Relaxed structures from a DFT study of BF3 adsorbed on bare Mo(110)

They can include metastable forms and reference structures, such as a clean host or a free molecule. Learned potentials proposed many of the starting structures, and made any amorphous part.

A slab (BF3Mo64), relaxed in r2SCAN+rVV10 with the first 32 atoms held:
68
Lattice="10.8912 0 0 -3.6304 10.2683 0 0 0 24" pbc="T T F"
Mo 0.908 1.284 5
Mo 3.63 1.284 5
Mo 6.353 1.284 5
Mo 9.076 1.284 5
Mo 0 3.851 5
Mo 2.723 3.851 5
Mo 5.446 3.851 5
Mo 8.168 3.851 5
Mo -0.908 6.418 5
Mo 1.815 6.418 5
Mo 4.538 6.418 5
Mo 7.261 6.418 5
Mo -1.815 8.985 5
Mo 0.908 8.985 5
Mo 3.63 8.985 5
Mo 6.353 8.985 5
Mo 0 0 7.223
Mo 2.723 0 7.223
Mo 5.446 0 7.223
Mo 8.168 0 7.223
Mo -0.908 2.567 7.223
Mo 1.815 2.567 7.223
Mo 4.538 2.567 7.223
Mo 7.261 2.567 7.223
Mo -1.815 5.134 7.223
Mo 0.908 5.134 7.223
Mo 3.63 5.134 7.223
Mo 6.353 5.134 7.223
Mo -2.723 7.701 7.223
Mo 0 7.701 7.223
Mo 2.723 7.701 7.223
Mo 5.446 7.701 7.223
Mo 9.079 1.281 9.448
Mo 0 3.851 9.45
Mo 1.814 6.418 9.446
Mo 3.63 8.984 9.45
Mo 0.911 1.285 9.459
Mo 3.635 1.28 9.453
Mo 6.347 1.286 9.459
Mo 2.732 3.847 9.463
Mo 5.438 3.855 9.467
Mo 8.164 3.855 9.459
Mo -0.908 6.418 9.454
Mo 4.545 6.41 9.463
Mo 7.265 6.414 9.453
Mo -1.816 8.985 9.46
Mo 0.907 8.985 9.454
Mo 6.352 8.981 9.459
Mo 0.001 -0.001 11.59
Mo 7.305 2.535 11.555
Mo -0.901 2.562 11.59
Mo 1.799 2.561 11.573
Mo -1.805 5.134 11.577
Mo 0.895 5.133 11.571
Mo 3.615 5.146 11.61
Mo -2.716 7.7 11.586
Mo -0.001 7.702 11.586
Mo 2.72 7.713 11.572
Mo 5.446 7.719 11.573
Mo -0.904 10.262 11.586
Mo 1.818 10.259 11.577
Mo 4.545 10.264 11.59
Mo 4.542 2.55 11.654
Mo 6.37 5.136 11.653
B 4.865 4.261 13.548
F 4.76 2.916 13.948
F 6.097 4.809 13.949
F 3.796 5.015 14.022

A slab (BF3Mo64), relaxed in r2SCAN+rVV10 with the first 32 atoms held:
68
Lattice="10.8912 0 0 -3.6304 10.2683 0 0 0 24" pbc="T T F"
Mo 0.908 1.284 5
Mo 3.63 1.284 5
Mo 6.353 1.284 5
Mo 9.076 1.284 5
Mo 0 3.851 5
Mo 2.723 3.851 5
Mo 5.446 3.851 5
Mo 8.168 3.851 5
Mo -0.908 6.418 5
Mo 1.815 6.418 5
Mo 4.538 6.418 5
Mo 7.261 6.418 5
Mo -1.815 8.985 5
Mo 0.908 8.985 5
Mo 3.63 8.985 5
Mo 6.353 8.985 5
Mo 0 0 7.223
Mo 2.723 0 7.223
Mo 5.446 0 7.223
Mo 8.168 0 7.223
Mo -0.908 2.567 7.223
Mo 1.815 2.567 7.223
Mo 4.538 2.567 7.223
Mo 7.261 2.567 7.223
Mo -1.815 5.134 7.223
Mo 0.908 5.134 7.223
Mo 3.63 5.134 7.223
Mo 6.353 5.134 7.223
Mo -2.723 7.701 7.223
Mo 0 7.701 7.223
Mo 2.723 7.701 7.223
Mo 5.446 7.701 7.223
Mo 9.079 1.281 9.448
Mo 0 3.851 9.45
Mo 1.814 6.418 9.446
Mo 3.63 8.984 9.45
Mo 0.911 1.286 9.459
Mo 3.636 1.28 9.453
Mo 6.347 1.286 9.46
Mo 2.732 3.847 9.463
Mo 5.439 3.855 9.467
Mo 8.164 3.855 9.459
Mo -0.908 6.418 9.454
Mo 4.545 6.41 9.463
Mo 7.266 6.414 9.453
Mo -1.816 8.985 9.461
Mo 0.907 8.985 9.454
Mo 6.352 8.981 9.459
Mo 0.001 -0.001 11.59
Mo 7.305 2.536 11.556
Mo -0.901 2.562 11.59
Mo 1.798 2.561 11.573
Mo -1.805 5.135 11.577
Mo 0.895 5.133 11.572
Mo 3.616 5.144 11.61
Mo -2.716 7.7 11.586
Mo -0.001 7.702 11.586
Mo 2.72 7.713 11.572
Mo 5.446 7.719 11.573
Mo -0.904 10.262 11.586
Mo 1.818 10.258 11.577
Mo 4.545 10.264 11.59
Mo 4.542 2.55 11.653
Mo 6.37 5.136 11.653
B 4.865 4.261 13.549
F 4.761 2.916 13.948
F 6.099 4.808 13.948
F 3.798 5.016 14.027

A slab (BF3Mo64), relaxed in rev-vdW-DF2 with the first 32 atoms held:
68
Lattice="10.9054 0 0 -3.6351 10.2817 0 0 0 24.0312" pbc="T T F"
Mo 0.909 1.286 5.007
Mo 3.635 1.286 5.007
Mo 6.361 1.286 5.007
Mo 9.088 1.286 5.007
Mo 0 3.856 5.007
Mo 2.727 3.856 5.007
Mo 5.453 3.856 5.007
Mo 8.179 3.856 5.007
Mo -0.909 6.426 5.007
Mo 1.817 6.426 5.007
Mo 4.544 6.426 5.007
Mo 7.27 6.426 5.007
Mo -1.817 8.997 5.007
Mo 0.909 8.997 5.007
Mo 3.635 8.997 5.007
Mo 6.361 8.997 5.007
Mo 0 0 7.232
Mo 2.727 0 7.232
Mo 5.453 0 7.232
Mo 8.179 0 7.232
Mo -0.909 2.57 7.232
Mo 1.817 2.57 7.232
Mo 4.544 2.57 7.232
Mo 7.27 2.57 7.232
Mo -1.817 5.141 7.232
Mo 0.909 5.141 7.232
Mo 3.635 5.141 7.232
Mo 6.361 5.141 7.232
Mo -2.727 7.711 7.232
Mo 0 7.711 7.232
Mo 2.727 7.711 7.232
Mo 5.453 7.711 7.232
Mo 0.912 1.287 9.469
Mo 3.641 1.283 9.464
Mo 6.354 1.288 9.47
Mo 9.091 1.283 9.458
Mo 0 3.856 9.46
Mo 2.735 3.852 9.474
Mo 5.446 3.86 9.479
Mo 8.174 3.861 9.47
Mo -0.909 6.427 9.465
Mo 1.817 6.426 9.456
Mo 4.55 6.418 9.473
Mo 7.274 6.421 9.464
Mo -1.818 8.997 9.47
Mo 0.908 8.996 9.464
Mo 3.635 8.996 9.46
Mo 6.361 8.993 9.469
Mo 7.313 2.54 11.567
Mo -0.901 2.566 11.603
Mo 1.802 2.563 11.586
Mo -1.809 5.141 11.59
Mo 0.898 5.138 11.584
Mo 3.623 5.15 11.62
Mo -2.72 7.709 11.6
Mo -0.001 7.712 11.598
Mo 2.725 7.723 11.584
Mo 5.454 7.728 11.587
Mo -3.634 10.28 11.602
Mo -0.906 10.276 11.6
Mo 1.819 10.274 11.59
Mo 4.551 10.276 11.603
Mo 4.548 2.555 11.667
Mo 6.377 5.142 11.667
B 4.857 4.276 13.583
F 4.759 2.916 13.98
F 6.106 4.823 13.981
F 3.788 5.031 14.082

A slab (BF3Mo64), relaxed in vdW-DF2 with the first 32 atoms held:
68
Lattice="11.1831 0 0 -3.7277 10.5435 0 0 0 24.6432" pbc="T T F"
Mo 0.932 1.318 5.134
Mo 3.727 1.318 5.134
Mo 6.523 1.318 5.134
Mo 9.319 1.318 5.134
Mo 0 3.954 5.134
Mo 2.796 3.954 5.134
Mo 5.592 3.954 5.134
Mo 8.387 3.954 5.134
Mo -0.932 6.59 5.134
Mo 1.864 6.59 5.134
Mo 4.66 6.59 5.134
Mo 7.456 6.59 5.134
Mo -1.864 9.226 5.134
Mo 0.932 9.226 5.134
Mo 3.727 9.226 5.134
Mo 6.523 9.226 5.134
Mo 0 0 7.417
Mo 2.796 0 7.417
Mo 5.592 0 7.417
Mo 8.387 0 7.417
Mo -0.932 2.636 7.417
Mo 1.864 2.636 7.417
Mo 4.66 2.636 7.417
Mo 7.456 2.636 7.417
Mo -1.864 5.272 7.417
Mo 0.932 5.272 7.417
Mo 3.727 5.272 7.417
Mo 6.523 5.272 7.417
Mo -2.796 7.907 7.417
Mo 0 7.907 7.417
Mo 2.796 7.907 7.417
Mo 5.592 7.907 7.417
Mo 0.935 1.319 9.713
Mo 3.734 1.317 9.709
Mo 6.516 1.321 9.716
Mo 9.323 1.315 9.702
Mo 0.001 3.954 9.706
Mo 2.806 3.95 9.718
Mo 5.586 3.958 9.725
Mo 8.382 3.96 9.716
Mo -0.932 6.591 9.711
Mo 1.862 6.591 9.701
Mo 4.666 6.582 9.718
Mo 7.459 6.584 9.709
Mo -1.864 9.226 9.714
Mo 0.931 9.225 9.711
Mo 3.728 9.224 9.706
Mo 6.523 9.222 9.713
Mo -0.924 2.632 11.9
Mo 1.847 2.629 11.883
Mo 7.504 2.601 11.86
Mo -1.86 5.276 11.886
Mo 0.929 5.267 11.881
Mo 3.727 5.272 11.911
Mo -2.788 7.907 11.898
Mo 0 7.907 11.895
Mo 2.799 7.912 11.881
Mo 5.592 7.925 11.883
Mo -3.726 10.542 11.898
Mo -0.929 10.536 11.898
Mo 1.861 10.538 11.886
Mo 4.666 10.537 11.9
Mo 4.66 2.623 11.968
Mo 6.535 5.275 11.968
B 4.951 4.406 13.999
F 4.887 3.014 14.341
F 6.243 4.931 14.341
F 3.92 5.136 14.591
